Relaxed structures: Al0.8125Ga0.1875As0.8125P0.1875/Al0.5Ga0.5As0.9375P0.0625 on GaAs(001)

Each layer is strained to the substrate's lattice, and an alloy is one quasirandom cell.

A superlattice of the two layers (Al34As42Ga14P6), relaxed in r2SCAN:
96
Lattice="7.9917 0 0 0 7.9917 0 0 0 33.7134" pbc="T T T"
Al 3.996 0.004 0.686
Al 0.047 4.007 0.742
Al 3.951 3.991 0.716
Al 0.001 7.98 0.711
P 2.01 4.003 2.102
As 5.984 4 2.095
As 2.009 7.985 2.105
As 5.983 7.986 2.118
Al 2.003 2.04 3.458
Al 5.99 2.011 3.512
Al 2.043 5.952 3.488
Ga 5.947 5.979 3.54
As 0.017 2.015 4.893
As 3.979 2.013 4.9
As 0.018 5.978 4.886
P 3.977 5.976 4.893
Al 3.987 7.944 6.243
Al 0.044 4.002 6.324
Al 3.953 4.04 6.29
Al 0.007 7.986 6.276
P 2.006 4.003 7.673
As 5.986 3.999 7.669
As 2.005 7.986 7.674
As 5.985 7.988 7.673
Al 2.004 2.042 9.04
Ga 1.998 5.95 9.05
Al 5.988 2.007 9.089
Ga 5.994 5.984 9.092
As 0.016 2.015 10.486
As 3.98 2.016 10.483
As 0.016 5.979 10.488
As 3.98 5.979 10.488
Al 3.981 0.002 11.87
Al 0.044 4.003 11.93
Al 3.952 3.996 11.922
Al 0.015 7.987 11.88
P 2.004 4.006 13.298
As 5.988 4.003 13.292
As 2.005 7.983 13.303
As 5.986 7.987 13.277
Al 1.999 2.044 14.653
Al 5.993 1.998 14.688
Al 2.038 5.95 14.688
Ga 5.95 5.994 14.719
As 0.01 2.005 16.082
As 3.986 2.002 16.078
As 0.009 5.989 16.082
P 3.986 5.989 16.074
Al 3.986 7.945 17.445
Ga 3.996 4.043 17.455
Al 7.987 3.999 17.498
Al 0.008 7.99 17.489
As 2.008 4 18.894
As 5.981 4.001 18.897
As 2.011 7.987 18.893
As 5.98 7.986 18.876
Al 2.017 1.998 20.309
Al 5.975 1.994 20.302
Ga 2.002 5.992 20.315
Al 5.991 5.998 20.304
As 3.997 1.996 21.748
As 7.99 1.995 21.7
As 4 5.996 21.728
As 7.988 5.997 21.718
Al 0 0.004 23.129
Ga 0 3.994 23.125
Ga 3.996 4.009 23.156
Ga 3.995 7.979 23.162
As 1.987 4.003 24.557
As 6.005 4.001 24.557
As 1.985 7.984 24.558
As 6.007 7.986 24.559
Ga 1.997 1.998 25.958
Al 5.998 1.998 25.958
Ga 1.954 5.993 25.991
Ga 6.038 5.991 25.987
As -0.001 1.996 27.372
As 3.999 1.995 27.369
As 3.998 5.995 27.367
P 7.991 5.995 27.364
Al 0.002 4.043 28.729
Al 7.989 7.944 28.739
Ga 3.994 3.999 28.779
Al 3.999 7.989 28.786
As 1.982 4 30.172
As 6.011 4.002 30.17
As 1.985 7.985 30.17
As 6.007 7.985 30.188
Al 1.983 1.995 31.584
Al 6.009 2.008 31.593
Ga 1.999 5.994 31.594
Al 5.994 5.983 31.599
As 0.005 2.007 33.031
As 3.991 2.006 32.988
As 0.003 5.984 33.015
As 3.994 5.985 33.01
